Relaxed point defects in PbCa7O8 (Fm-3m)

Each is one defect in a periodic cell, named by the atoms that it adds and removes. Nearby atoms may have rearranged, and its site needn't be the most stable one. Unless it was free, the lattice is the bulk crystal's, which may come from another functional.

O in place of one Ca atom (Ca27O33Pb4, charge -4), loosely relaxed in r2SCAN:
64
Lattice="0 9.7126 0 -9.7126 0 0 0 0 9.7126" pbc="T T T"
O -7.073 0.028 0.016
Ca -7.308 2.427 0.042
Ca -9.68 4.791 0.025
Pb -4.838 4.859 0.044
O -2.308 4.88 0.011
Ca -7.332 7.342 0.033
Ca -2.319 2.469 0.21
Pb -0.047 0.276 0.32
O -1.102 1.504 1.667
O -9.691 4.97 2.332
O -4.825 9.707 2.325
Ca -7.251 0.045 2.42
O -7.162 2.448 2.438
Ca -4.934 2.439 2.427
Ca -7.344 4.805 2.416
Ca -9.69 7.209 2.397
O -7.195 7.231 2.432
Ca -4.849 7.302 2.429
O -2.433 7.301 2.44
Ca -2.405 0.05 2.463
Ca -2.381 4.879 2.451
O -4.945 4.967 2.505
O -9.38 9.295 2.599
O -2.895 2.799 2.682
Ca -9.676 0.048 4.75
Ca -7.344 2.429 4.803
Ca -2.357 2.457 4.78
Pb -9.708 4.76 4.755
Ca -4.843 4.846 4.833
Ca -7.309 7.299 4.836
O -7.302 0.01 4.893
O -2.305 0.014 4.852
Pb -4.845 0.056 4.88
O -4.929 2.516 4.94
O -7.192 4.869 4.864
O -2.515 4.932 4.915
O -4.854 7.203 4.879
O -9.704 7.34 4.907
Ca -2.381 7.308 4.872
O -9.682 2.347 4.977
O -9.698 9.698 7.071
Ca -9.711 2.395 7.229
O -4.852 4.885 7.19
Ca -7.343 0.043 7.336
O -4.855 0.007 7.344
Ca -2.344 0.041 7.294
O -7.218 2.446 7.255
Ca -4.831 2.447 7.306
O -2.436 2.454 7.256
O -9.699 4.913 7.337
Ca -7.305 4.851 7.286
Ca -2.381 4.852 7.3
Ca -9.7 7.332 7.32
O -7.263 7.303 7.293
Ca -4.85 7.296 7.29
O -2.432 7.289 7.274
O -9.509 2.604 9.359
O -2.552 9.599 9.585
Ca -4.805 0.015 9.698
O -4.839 2.349 9.702
O -7.318 4.884 9.705
O -9.701 7.097 9.696
Ca -2.356 7.306 9.707
O -4.854 7.367 9.7

O in place of one Ca atom (Ca27O33Pb4, charge +1, atomic moments summing to 0.9 μB), loosely relaxed in r2SCAN:
64
Lattice="0 9.7126 0 -9.7126 0 0 0 0 9.7126" pbc="T T T"
Pb -9.678 0.042 0.044
Ca -7.284 2.425 0.042
O -7.399 4.846 0.009
Pb -4.833 4.826 0.021
O -2.256 4.828 0.032
Ca -7.245 7.266 0
Ca -2.347 2.414 0.093
Ca -9.685 4.702 0.094
O -9.635 9.541 2.223
O -4.848 9.706 2.31
Ca -7.274 0.049 2.412
Ca -2.391 0.033 2.416
O -1.417 2.152 2.382
O -7.191 2.425 2.417
Ca -4.991 2.449 2.436
Ca -7.306 4.809 2.428
Ca -2.376 4.876 2.432
O -9.685 5.029 2.426
Ca -9.671 7.283 2.429
O -7.244 7.285 2.415
Ca -4.844 7.288 2.431
O -2.409 7.296 2.414
O -2.849 2.536 2.457
O -4.857 4.89 2.514
Ca -9.696 0.133 4.637
O -7.412 0.023 4.834
Pb -4.839 0.036 4.832
O -2.269 0.021 4.836
Ca -7.295 2.439 4.808
Ca -2.347 2.43 4.794
Pb -9.681 4.77 4.761
Ca -4.829 4.85 4.843
O -2.376 4.851 4.843
Ca -7.255 7.306 4.831
Ca -2.395 7.304 4.844
O -9.686 7.36 4.849
O -4.856 2.521 4.876
O -7.285 4.864 4.854
O -4.821 7.184 4.859
O -9.661 2.444 5.041
O -4.82 4.861 7.177
Ca -7.251 0.02 7.255
Ca -2.4 0.024 7.26
Ca -9.678 2.441 7.287
O -7.242 2.427 7.287
Ca -4.825 2.434 7.281
O -2.399 2.427 7.289
Ca -7.249 4.843 7.292
Ca -2.392 4.836 7.298
O -9.68 4.867 7.348
Ca -9.679 7.274 7.256
O -7.257 7.291 7.273
Ca -4.825 7.277 7.274
O -2.392 7.286 7.278
O -4.822 9.708 7.391
O -9.686 9.695 7.472
O -9.652 2.243 9.552
Ca -4.832 0.011 9.707
O -4.844 2.321 9.699
Ca -2.401 7.263 9.703
O -9.683 7.449 9.682
O -4.823 7.405 9.702
O -7.388 9.709 9.7
O -2.265 9.711 9.711

O in place of one Ca atom (Ca27O33Pb4, charge -1, atomic moments summing to 0.9 μB), loosely relaxed in r2SCAN:
64
Lattice="0 9.7126 0 -9.7126 0 0 0 0 9.7126" pbc="T T T"
Ca -4.857 0.025 0.008
Pb -4.857 4.845 0.014
Ca -0.001 4.775 0.04
Ca -7.306 7.303 0.008
Ca -2.409 7.302 0.009
Ca -7.331 2.444 0.053
Ca -2.384 2.443 0.054
O -4.858 9.707 2.344
Ca -7.395 0.114 2.412
Ca -2.319 0.112 2.412
Ca -4.857 2.428 2.41
O -7.088 2.467 2.411
O -2.626 2.467 2.413
Ca -7.307 4.782 2.41
Ca -2.408 4.783 2.411
O -0.001 4.903 2.439
Ca -0.002 7.127 2.392
O -7.274 7.253 2.412
Ca -4.857 7.306 2.408
O -2.441 7.254 2.412
O -4.856 4.894 2.509
O -0.008 0.984 2.645
O -9.711 9.222 2.619
O -7.402 0.024 4.843
Pb -4.857 0.036 4.796
O -2.312 0.02 4.845
Ca -0.001 0.097 4.847
Ca -7.337 2.442 4.764
Ca -2.377 2.44 4.763
Pb -0.001 4.785 4.792
O -7.28 4.865 4.845
Ca -4.857 4.855 4.829
O -2.435 4.864 4.845
O -4.857 7.186 4.848
Ca -7.297 7.308 4.814
Ca -2.418 7.306 4.815
O -4.859 2.53 4.865
O -0.002 7.256 4.892
O -0.001 2.52 5.048
O -0.002 0.011 7.244
O -4.859 4.879 7.16
Ca -7.261 0.031 7.28
Ca -2.455 0.032 7.28
O -7.264 2.441 7.262
Ca -4.858 2.441 7.271
O -2.45 2.441 7.262
Ca -0.001 2.459 7.284
Ca -7.284 4.852 7.28
Ca -2.433 4.853 7.281
O -0.001 4.886 7.275
O -7.28 7.3 7.267
Ca -4.858 7.305 7.278
O -2.435 7.299 7.269
Ca -0.002 7.281 7.302
O -4.858 0.008 7.371
O -0.001 2.501 9.504
O -7.208 0.027 9.697
O -2.507 0.026 9.698
Pb -0.001 0.131 9.69
O -4.857 2.362 9.671
O -7.391 4.857 9.702
O -2.323 4.856 9.704
O -0.001 7.12 9.686
O -4.858 7.394 9.696

O in place of one Ca atom (Ca27O33Pb4, charge -3, atomic moments summing to 0.9 μB), loosely relaxed in r2SCAN:
64
Lattice="0 9.7126 0 -9.7126 0 0 0 0 9.7126" pbc="T T T"
O -7.168 0.024 0.012
Ca -7.307 2.446 0.04
Ca -9.683 4.808 0.025
Pb -4.837 4.856 0.031
Ca -7.315 7.323 0.024
Ca -2.367 7.31 0
Ca -2.32 2.446 0.148
Pb -0.037 0.263 0.288
O -1.061 1.709 1.892
O -9.698 5.001 2.328
O -4.836 9.699 2.332
Ca -7.272 0.043 2.436
O -7.149 2.435 2.428
Ca -4.933 2.44 2.424
Ca -7.349 4.797 2.415
Ca -2.365 4.855 2.427
Ca -9.688 7.236 2.41
O -7.213 7.245 2.432
Ca -4.849 7.289 2.428
O -2.435 7.294 2.433
Ca -2.401 0.046 2.451
O -4.902 4.922 2.506
O -2.824 2.658 2.553
O -9.47 9.371 2.562
Ca -9.683 0.047 4.782
O -2.312 0.007 4.849
Ca -7.348 2.427 4.797
Ca -2.345 2.438 4.774
Pb -9.704 4.757 4.752
Ca -4.846 4.845 4.838
Ca -7.297 7.286 4.84
O -7.323 0.004 4.884
Pb -4.845 0.041 4.872
O -4.888 2.512 4.9
O -7.188 4.86 4.854
O -2.513 4.887 4.872
O -4.844 7.194 4.87
Ca -2.382 7.292 4.862
O -9.7 7.358 4.898
O -9.689 2.344 5.007
Ca -9.701 2.414 7.246
O -4.842 4.878 7.187
O -9.694 9.701 7.159
Ca -7.322 0.034 7.316
Ca -2.359 0.034 7.3
O -7.22 2.441 7.256
Ca -4.832 2.444 7.289
O -2.431 2.443 7.27
Ca -7.294 4.849 7.275
Ca -2.381 4.847 7.284
O -9.696 4.912 7.347
Ca -9.695 7.323 7.308
O -7.257 7.297 7.287
Ca -4.845 7.293 7.286
O -2.428 7.291 7.28
O -4.851 0.004 7.36
O -9.544 2.582 9.406
Ca -4.837 0.015 9.708
O -4.839 2.348 9.691
O -7.329 4.886 9.702
O -2.31 4.865 9.711
O -9.696 7.175 9.693
O -4.852 7.377 9.701
O -2.545 9.659 9.652

O in place of one Pb atom (Ca28O33Pb3, charge -2), loosely relaxed in r2SCAN:
64
Lattice="0 9.7126 0 -9.7126 0 0 0 0 9.7126" pbc="T T T"
O -7.248 0.001 -0.001
Ca -5.04 -0.001 0
O -1.433 0.022 0.014
O -4.889 2.343 0
Ca -2.304 2.348 0
Ca -7.368 2.368 0
O -9.674 2.599 -0.001
Ca -9.688 4.856 0
O -7.337 4.858 0
Pb -4.85 4.857 0
O -2.317 4.858 0.001
O -9.677 7.117 0
Ca -7.368 7.344 0
O -4.89 7.367 0
Ca -2.302 7.36 0
O -4.89 -0.001 2.344
Ca -9.689 2.347 2.346
O -9.704 4.857 2.349
Ca -9.687 7.367 2.347
Ca -7.368 0.001 2.37
Ca -2.303 0.001 2.35
O -7.274 2.435 2.434
Ca -4.848 2.4 2.401
O -2.41 2.411 2.41
Ca -7.287 4.857 2.413
Ca -2.394 4.857 2.405
O -7.274 7.279 2.434
Ca -4.847 7.312 2.401
O -2.408 7.303 2.41
O -4.838 4.856 2.519
O -9.676 0 2.599
Ca -9.688 0.001 4.857
O -7.337 0 4.856
Pb -4.85 0.001 4.856
O -2.318 0 4.857
O -9.704 2.349 4.856
Ca -7.288 2.413 4.856
Ca -2.394 2.405 4.856
O -4.838 2.52 4.856
Pb -9.708 4.856 4.856
O -7.185 4.857 4.857
Ca -4.849 4.857 4.856
O -2.51 4.856 4.857
O -4.837 7.193 4.857
Ca -7.287 7.3 4.856
Ca -2.394 7.308 4.856
O -9.704 7.364 4.857
O -9.676 9.711 7.115
O -4.838 4.857 7.194
Ca -7.367 0 7.344
O -7.274 2.435 7.279
Ca -4.848 2.401 7.312
O -2.409 2.411 7.302
Ca -7.288 4.857 7.3
Ca -2.395 4.857 7.308
O -7.274 7.279 7.279
Ca -4.847 7.313 7.312
O -2.408 7.303 7.302
O -4.889 0.001 7.367
Ca -2.3 0 7.361
Ca -9.688 2.346 7.367
O -9.705 4.857 7.363
Ca -9.688 7.363 7.365
O -2.911 9.702 9.707

O in place of one Pb atom (Ca28O33Pb3, charge -4), relaxed in r2SCAN:
64
Lattice="0 9.7126 0 -9.7126 0 0 0 0 9.7126" pbc="T T T"
Pb -4.824 4.883 0.007
O -4.722 7.241 0
Ca -2.331 7.375 0.002
O -8.571 1.122 0.669
Ca -9.705 2.213 2.058
Ca -7.476 9.708 2.063
O -0.024 4.88 2.311
O -4.833 9.684 2.31
Ca -4.879 2.38 2.432
O -2.487 2.408 2.422
Ca -7.329 4.832 2.433
Ca -2.405 4.826 2.405
O -7.301 7.223 2.421
Ca -4.881 7.301 2.404
O -2.457 7.253 2.449
Ca -0.022 7.341 2.369
Ca -2.369 9.688 2.369
O -4.829 4.879 2.52
O -7.152 2.561 2.581
O -0.145 9.566 2.706
Ca -7.346 2.365 4.848
Ca -2.398 2.376 4.834
Ca -4.865 4.846 4.848
Pb -0.007 4.791 4.829
Ca -7.334 7.311 4.836
Pb -4.918 9.703 4.833
O -0.024 2.324 4.946
O -4.85 2.516 4.873
O -2.527 4.842 4.854
O -7.195 4.861 4.872
O -4.868 7.183 4.856
Ca -2.416 7.293 4.853
O -0.018 7.325 4.885
O -7.386 9.686 4.945
O -2.384 9.692 4.885
Ca -0.004 9.705 4.886
O -2.506 2.418 7.225
O -4.853 4.858 7.185
O -7.297 7.2 7.223
O -0.04 9.669 7.16
O -7.282 2.427 7.27
Ca -4.872 2.381 7.259
Ca -7.33 4.836 7.258
Ca -2.41 4.833 7.295
O -0.016 4.914 7.303
Ca -4.881 7.302 7.3
O -2.443 7.269 7.263
Ca -0.006 7.348 7.345
O -4.789 9.696 7.302
Ca -2.358 9.706 7.345
Ca -0.031 2.298 7.447
Ca -7.414 9.679 7.452
O -0.459 2.858 9.518
O -6.837 9.235 9.511
O -4.87 2.263 9.689
Ca -2.51 2.342 9.688
Ca -7.231 2.482 9.668
O -7.446 4.839 9.69
Ca -0.064 4.927 9.686
O -2.464 4.975 9.711
Ca -7.37 7.195 9.687
O -0.016 7.184 9.702
Ca -4.775 9.646 9.686
O -2.519 9.693 9.703

O in place of one Pb atom (Ca28O33Pb3, charge -3, atomic moments summing to 0.9 μB), loosely relaxed in r2SCAN:
64
Lattice="0 9.7126 0 -9.7126 0 0 0 0 9.7126" pbc="T T T"
O -8.744 0.962 0.123
Ca -7.494 0.015 2.115
Ca -9.693 2.214 2.115
O -0.011 4.872 2.336
O -4.835 9.696 2.337
Ca -4.868 2.376 2.434
O -2.455 2.409 2.431
O -7.257 2.452 2.443
Ca -7.332 4.84 2.434
Ca -2.404 4.828 2.414
O -7.301 7.253 2.431
Ca -4.881 7.303 2.413
O -2.448 7.261 2.44
Ca -0.017 7.34 2.367
Ca -2.368 9.692 2.367
O -4.856 4.852 2.516
O -0.071 9.637 2.631
Ca -2.389 2.376 4.85
Ca -4.864 4.845 4.848
Pb -0.008 4.789 4.848
Ca -7.333 7.319 4.85
Pb -4.919 9.7 4.849
O -0.011 2.325 4.909
Ca -7.35 2.358 4.852
O -4.87 2.511 4.853
O -7.198 4.837 4.852
O -2.53 4.834 4.851
O -4.873 7.179 4.85
Ca -2.417 7.291 4.852
O -0.015 7.336 4.86
O -7.384 9.697 4.909
O -2.372 9.693 4.86
Ca -0.004 9.704 4.868
O -0.056 9.651 7.123
O -4.856 4.852 7.183
O -7.265 2.443 7.28
Ca -4.863 2.382 7.262
O -2.467 2.413 7.266
Ca -7.327 4.845 7.262
Ca -2.408 4.833 7.285
O -0.012 4.88 7.349
O -7.297 7.241 7.266
Ca -4.877 7.299 7.285
O -2.447 7.262 7.266
Ca -0.015 7.344 7.343
O -4.827 9.697 7.35
Ca -2.363 9.694 7.343
Ca -9.71 2.252 7.516
Ca -7.456 9.711 7.517
O -4.864 2.287 9.705
Ca -2.476 2.349 9.702
Ca -7.214 2.495 9.689
O -0.327 2.8 9.68
O -7.421 4.845 9.704
Pb -4.814 4.893 9.71
O -2.427 4.938 9.706
Ca -0.046 4.931 9.703
Ca -7.359 7.231 9.702
O -0.006 7.181 9.71
O -4.769 7.28 9.706
Ca -2.333 7.375 9.71
O -6.906 9.378 9.681
Ca -4.777 9.662 9.704
O -2.527 9.702 9.71

Ca in place of one O atom (Ca29O31Pb4, charge +2), loosely relaxed in r2SCAN:
64
Lattice="0 9.7126 0 -9.7126 0 0 0 0 9.7126" pbc="T T T"
Ca -2.36 2.44 0.028
O -9.696 2.496 0.004
Ca -7.307 2.528 0.014
O -7.448 4.758 0.039
Ca -0.086 4.805 0.018
Pb -4.813 4.871 0.032
O -2.399 4.861 0.018
Ca -2.399 7.349 0.037
O -2.563 0.051 0.056
O -4.851 2.477 0.052
O -0.021 7.126 0.053
O -4.957 7.53 0.09
Ca -4.639 0.251 0.254
Ca -7.525 6.887 0.324
Ca -2.361 0.027 2.439
O -7.281 2.432 2.43
O -2.427 2.444 2.443
Ca -0.009 2.432 2.43
Ca -2.426 4.868 2.447
O -0.009 4.859 2.357
O -2.44 7.306 2.441
O -9.699 0.006 2.491
Ca -7.309 0.017 2.525
O -4.855 0.05 2.48
Ca -4.843 2.491 2.491
Ca -7.303 4.796 2.52
O -4.859 4.863 2.501
O -7.318 7.24 2.508
Ca -4.857 7.298 2.47
Ca -0.058 7.288 2.487
O -7.456 0.042 4.753
Ca -0.091 0.019 4.8
Ca -7.303 2.521 4.794
Ca -4.838 4.835 4.835
O -4.829 7.173 4.843
Ca -2.402 7.292 4.836
Pb -4.813 0.032 4.87
O -2.404 0.018 4.859
Ca -2.427 2.449 4.868
O -0.011 2.358 4.858
O -4.858 2.502 4.863
O -7.171 4.866 4.865
O -2.503 4.867 4.867
Pb -0.03 4.867 4.866
Ca -7.305 7.274 4.858
O -0.022 7.399 4.875
Ca -7.536 0.325 6.877
O -0.022 0.056 7.122
Ca -4.664 7.099 7.098
O -7.313 2.507 7.24
O -4.83 4.843 7.175
O -2.439 2.442 7.307
Ca -4.856 2.47 7.298
Ca -0.059 2.49 7.288
Ca -2.401 4.837 7.293
Ca -7.304 4.861 7.271
O -7.299 7.274 7.266
O -2.418 7.3 7.301
Ca -0.021 7.301 7.299
Ca -2.405 0.036 7.35
O -0.019 4.878 7.396
O -4.934 0.087 7.532
Ca -6.314 8.612 8.599
Pb -9.545 9.703 9.698

Ca in place of one O atom (Ca29O31Pb4, charge +4), loosely relaxed in r2SCAN:
64
Lattice="0 9.7126 0 -9.7126 0 0 0 0 9.7126" pbc="T T T"
Pb -9.561 0.024 0.026
O -2.015 0.01 0.01
O -4.872 2.369 0.037
O -0.008 2.418 0.001
Ca -2.328 2.535 -0.001
Ca -7.329 2.552 0.016
O -7.463 4.721 0.005
Pb -4.824 4.832 0.023
Ca -0.094 4.8 0.005
O -2.407 4.855 0.005
Ca -2.378 7.239 0.015
O -0.041 7.223 0.029
O -4.909 7.649 0.058
Ca -4.175 0.218 0.224
Ca -7.523 6.832 0.172
O -0.022 4.859 2.326
O -4.873 0.036 2.374
O -0.011 0 2.414
O -7.315 2.394 2.393
O -2.462 2.399 2.397
O -7.326 7.3 2.397
Ca -4.881 7.292 2.44
O -2.464 7.313 2.425
Ca -7.328 0.015 2.547
Ca -2.329 0 2.534
Ca -4.877 2.475 2.474
Ca -0.038 2.454 2.453
Ca -7.315 4.8 2.503
O -4.893 4.858 2.498
Ca -2.462 4.865 2.466
Ca -0.064 7.256 2.472
O -7.47 0.007 4.713
Pb -4.825 0.024 4.834
Ca -0.099 0.004 4.795
Ca -7.315 2.503 4.796
Ca -7.308 7.261 4.81
O -2.412 0.005 4.851
O -0.022 2.324 4.859
O -4.892 2.499 4.858
Ca -2.462 2.467 4.863
O -7.213 4.877 4.877
Ca -4.873 4.856 4.857
O -2.539 4.862 4.86
Pb -0.05 4.87 4.871
O -4.891 7.213 4.861
Ca -2.454 7.257 4.856
O -0.011 7.397 4.884
Ca -7.543 0.174 6.819
Ca -2.384 0.016 7.238
O -0.048 0.029 7.221
O -4.893 4.863 7.215
Ca -4.777 7.212 7.209
O -7.322 2.392 7.305
Ca -4.877 2.439 7.291
O -2.461 2.431 7.312
Ca -0.065 2.473 7.259
Ca -7.307 4.807 7.258
Ca -2.452 4.858 7.257
O -2.449 7.304 7.306
Ca -0.041 7.297 7.298
O -0.005 4.885 7.396
O -7.253 7.536 7.518
O -4.879 0.057 7.648
Ca -6.36 8.978 8.953

Ca in place of one O atom (Ca29O31Pb4, charge -2), loosely relaxed in r2SCAN:
64
Lattice="0 9.7126 0 -9.7126 0 0 0 0 9.7126" pbc="T T T"
Ca -2.444 2.416 0.045
Ca -7.287 2.602 0.032
O -0.274 2.708 0.026
O -7.526 4.805 0.013
Ca -0.148 4.848 0.035
Pb -4.855 4.904 0.028
O -2.529 4.889 0.022
Ca -2.432 7.398 0.03
Pb -8.431 9.704 0
O -2.602 0.053 0.056
O -4.869 2.474 0.067
O -0.233 7.021 0.078
O -4.847 7.449 0.059
Ca -4.773 0.217 0.218
Ca -7.628 6.963 0.357
Ca -0.02 2.249 2.25
Ca -2.442 0.039 2.415
Ca -2.396 4.875 2.436
O -0.026 4.873 2.392
Ca -0.083 7.481 2.372
O -4.871 0.061 2.47
O -7.257 2.487 2.485
Ca -4.873 2.49 2.495
O -2.503 2.464 2.469
Ca -7.371 4.81 2.509
O -4.853 4.865 2.49
Ca -4.89 7.299 2.451
O -2.5 7.301 2.452
Ca -7.29 0.026 2.593
O -7.289 7.17 2.572
O -0.268 0.017 2.691
O -7.52 0.006 4.797
Ca -0.152 0.028 4.832
Ca -7.368 2.509 4.806
O -7.168 4.84 4.84
Ca -4.847 4.81 4.815
O -4.793 7.145 4.801
Ca -2.356 7.308 4.827
Pb -4.857 0.024 4.912
O -2.527 0.017 4.881
Ca -2.394 2.432 4.879
O -0.022 2.384 4.861
O -4.856 2.486 4.867
O -2.516 4.861 4.861
Pb -0.03 4.866 4.868
Ca -7.362 7.268 4.86
O -0.026 7.397 4.862
Ca -7.689 0.382 6.946
O -0.24 0.083 7.007
Ca -4.634 7.009 7.024
O -7.212 7.115 7.121
O -7.29 2.583 7.166
O -4.79 4.794 7.151
Ca -4.89 2.446 7.301
O -2.49 2.46 7.306
Ca -2.357 4.829 7.31
Ca -7.368 4.859 7.271
O -2.422 7.277 7.278
Ca -2.43 0.034 7.4
O -4.807 0.08 7.435
O -0.029 4.861 7.402
Ca -0.089 2.384 7.495
Ca -9.692 7.47 7.476
Ca -6.218 8.477 8.425

Ca in place of one O atom (Ca29O31Pb4, charge -4), relaxed in r2SCAN:
64
Lattice="0 9.7126 0 -9.7126 0 0 0 0 9.7126" pbc="T T T"
Pb -9.514 0.202 0.201
Pb -5.06 4.655 0.198
O -0.13 4.986 2.239
O -4.729 9.584 2.239
Ca -7.29 2.426 2.428
Ca -4.683 2.429 2.426
O -2.431 2.428 2.426
Ca -0.18 2.427 2.43
Ca -2.43 4.902 2.425
Ca -7.288 5.033 2.428
O -7.287 7.285 2.425
Ca -4.814 7.285 2.425
O -2.429 7.287 2.42
Ca -0.045 7.286 2.424
Ca -7.285 9.536 2.43
Ca -2.429 9.67 2.424
O -4.728 4.987 2.617
O -0.13 9.585 2.623
Pb -5.055 0.195 4.659
Pb -9.52 4.66 4.659
Ca -2.43 2.428 4.897
Ca -4.825 4.891 4.888
O -2.497 4.872 4.865
O -4.843 7.218 4.864
Ca -7.287 7.285 4.895
Ca -2.432 7.283 4.861
O -0.017 7.344 4.869
O -2.372 9.698 4.869
Ca -0.041 9.675 4.891
O -0.129 2.231 4.979
Ca -7.289 2.426 5.028
O -4.732 2.618 4.98
O -7.097 4.984 4.98
O -7.485 9.587 4.98
O -4.85 4.865 7.211
O -0.017 9.697 7.219
O -7.288 2.429 7.281
Ca -4.814 2.428 7.281
O -2.43 2.434 7.281
Ca -0.047 2.427 7.281
Ca -7.287 4.903 7.282
Ca -2.431 4.865 7.283
O -0.013 4.872 7.349
O -7.284 7.287 7.279
Ca -4.853 7.284 7.284
O -2.434 7.284 7.283
Ca -0.013 7.284 7.286
Ca -7.288 9.67 7.282
O -4.843 9.702 7.349
Ca -2.431 9.704 7.286
Ca -7.284 2.432 9.535
O -4.729 2.236 9.58
O -0.129 2.618 9.58
O -7.48 4.984 9.58
O -7.099 9.585 9.581
Ca -2.429 2.427 9.666
O -2.362 4.864 9.702
Ca -0.038 4.89 9.677
O -0.013 7.215 9.695
Ca -7.288 7.285 9.665
Ca -2.43 7.285 9.703
O -4.851 7.354 9.702
Ca -4.827 9.678 9.677
O -2.502 9.702 9.695

Ca in place of one O atom (Ca29O31Pb4, charge +3, atomic moments summing to 0.4 μB), loosely relaxed in r2SCAN:
64
Lattice="0 9.7126 0 -9.7126 0 0 0 0 9.7126" pbc="T T T"
Pb -9.6 0.015 0.014
O -2.23 0.035 0.035
O -0.004 2.437 0.005
Ca -7.295 2.514 0.018
O -4.822 2.457 0.049
Ca -2.349 2.505 0.014
O -7.465 4.728 0.027
Ca -0.096 4.79 0.01
Pb -4.822 4.86 0.03
O -2.41 4.86 0.012
O -0.05 7.163 0.039
Ca -2.403 7.283 0.026
O -4.898 7.598 0.076
Ca -4.392 0.249 0.248
Ca -7.549 6.84 0.257
O -0.016 4.861 2.34
O -0.006 0.007 2.435
O -7.296 2.418 2.417
O -2.442 2.427 2.425
Ca -0.022 2.45 2.448
O -2.453 7.307 2.435
Ca -7.296 0.02 2.513
O -4.826 0.049 2.457
Ca -2.348 0.015 2.504
Ca -4.859 2.493 2.491
Ca -7.307 4.794 2.513
O -4.874 4.865 2.5
Ca -2.445 4.867 2.459
O -7.325 7.268 2.451
Ca -4.871 7.297 2.463
Ca -0.066 7.27 2.484
O -7.465 0.029 4.727
Ca -0.095 0.012 4.789
Ca -7.307 2.514 4.793
Ca -4.858 4.846 4.845
Ca -7.306 7.272 4.846
Ca -2.427 7.273 4.842
Pb -4.821 0.031 4.858
O -2.409 0.014 4.858
O -0.016 2.341 4.859
O -4.873 2.502 4.864
Ca -2.444 2.461 4.866
O -7.192 4.876 4.874
O -2.521 4.864 4.862
Pb -0.038 4.868 4.866
O -4.86 7.191 4.852
O -0.018 7.398 4.877
Ca -7.548 0.257 6.839
Ca -4.722 7.147 7.145
O -0.049 0.041 7.163
O -4.86 4.853 7.191
Ca -2.402 0.027 7.281
O -2.452 2.437 7.306
O -7.323 2.452 7.267
Ca -4.87 2.463 7.296
Ca -0.065 2.485 7.269
Ca -7.306 4.847 7.269
Ca -2.427 4.844 7.271
O -2.44 7.299 7.296
Ca -0.043 7.295 7.294
O -0.017 4.879 7.395
O -7.287 7.374 7.372
O -4.899 0.076 7.599
Ca -6.342 8.762 8.761

Ca in place of one O atom (Ca29O31Pb4, charge +1, atomic moments summing to 0.5 μB), relaxed in r2SCAN:
64
Lattice="0 9.7126 0 -9.7126 0 0 0 0 9.7126" pbc="T T T"
Ca -2.349 2.413 0.023
Ca -7.324 2.522 0.014
O -7.452 4.765 0.036
Ca -0.091 4.798 0.028
Pb -4.813 4.878 0.033
O -2.411 4.854 0.023
Ca -2.396 7.371 0.043
O -2.608 0.061 0.065
O -4.847 2.49 0.053
O -0.072 7.061 0.145
O -4.962 7.523 0.098
Ca -4.679 0.248 0.249
Ca -7.547 6.908 0.303
Ca -2.35 0.023 2.412
O -7.276 2.438 2.436
O -2.425 2.443 2.442
Ca -0.004 2.396 2.393
O -0.01 4.83 2.379
Ca -2.421 4.866 2.448
Ca -7.324 0.017 2.519
O -4.85 0.051 2.491
Ca -4.841 2.487 2.487
Ca -7.305 4.796 2.507
O -4.853 4.861 2.507
O -7.315 7.236 2.506
Ca -4.857 7.304 2.469
O -2.448 7.302 2.457
Ca -0.06 7.288 2.499
O -9.697 9.689 2.519
O -7.456 0.037 4.762
Ca -0.094 0.03 4.793
O -0.011 2.381 4.827
Ca -7.305 2.508 4.795
Ca -4.834 4.839 4.841
O -4.816 7.174 4.842
Pb -4.813 0.033 4.877
O -2.414 0.023 4.852
O -4.853 2.506 4.862
Ca -2.421 2.451 4.865
O -7.166 4.854 4.853
O -2.499 4.871 4.87
Pb -0.024 4.867 4.865
Ca -7.293 7.272 4.856
Ca -2.397 7.304 4.857
O -0.011 7.408 4.903
Ca -7.554 0.304 6.902
O -0.07 0.149 7.055
Ca -4.7 7.121 7.121
O -7.312 2.505 7.237
O -4.814 4.842 7.176
O -7.201 7.204 7.201
Ca -4.857 2.467 7.305
O -2.445 2.458 7.302
Ca -0.06 2.502 7.288
Ca -7.292 4.857 7.27
Ca -2.396 4.859 7.304
Ca -9.689 7.327 7.324
O -2.416 7.313 7.312
Ca -2.4 0.043 7.369
O -0.009 4.906 7.405
O -4.948 0.094 7.523
Ca -6.368 8.633 8.626
Pb -9.451 9.606 9.602
O -9.697 2.527 9.689

Ca in place of one O atom (Ca29O31Pb4, charge -1, atomic moments summing to 0.5 μB), loosely relaxed in r2SCAN:
64
Lattice="0 9.7126 0 -9.7126 0 0 0 0 9.7126" pbc="T T T"
Ca -2.387 2.407 0.023
Ca -7.331 2.551 0.026
O -7.506 4.787 0.034
Ca -0.14 4.824 0.033
Pb -4.845 4.895 0.023
O -2.491 4.866 0.017
Ca -2.417 7.397 0.039
O -2.582 0.055 0.062
O -4.867 2.481 0.057
O -0.199 7.004 0.13
O -4.884 7.491 0.086
Ca -4.718 0.239 0.239
Ca -7.627 6.951 0.326
Ca -0.021 2.271 2.287
Ca -2.405 0.027 2.422
O -2.479 2.449 2.447
O -0.033 4.838 2.39
Ca -2.414 4.864 2.434
Ca -0.094 7.406 2.439
Ca -7.337 0.029 2.55
O -4.882 0.058 2.475
O -7.269 2.48 2.477
Ca -4.869 2.483 2.482
Ca -7.363 4.811 2.508
O -4.869 4.857 2.485
O -7.323 7.211 2.539
Ca -4.883 7.3 2.457
O -2.49 7.293 2.462
O -0.208 9.693 2.708
O -7.511 0.035 4.782
O -0.031 2.394 4.849
Ca -7.359 2.514 4.804
O -7.183 4.847 4.84
Ca -4.86 4.814 4.808
O -4.808 7.143 4.812
Ca -2.374 7.307 4.838
Pb -4.853 0.025 4.902
O -2.5 0.02 4.887
Ca -0.148 0.032 4.852
Ca -2.416 2.439 4.863
O -4.868 2.491 4.856
O -2.525 4.864 4.859
Pb -0.038 4.871 4.858
Ca -7.351 7.272 4.854
O -0.028 7.402 4.91
Ca -7.644 0.351 6.942
O -0.19 0.155 7.044
Ca -4.64 7.029 7.032
O -4.804 4.812 7.14
O -7.179 7.129 7.131
O -7.318 2.55 7.199
Ca -4.879 2.461 7.299
O -2.485 2.472 7.291
Ca -2.371 4.841 7.304
Ca -7.348 4.855 7.268
O -2.421 7.289 7.29
Ca -2.416 0.043 7.403
Ca -0.096 2.464 7.379
O -0.026 4.905 7.397
Ca -9.692 7.434 7.446
O -4.85 0.095 7.475
Ca -6.24 8.508 8.474
O -0.162 2.656 9.679
Pb -8.703 9.659 9.686
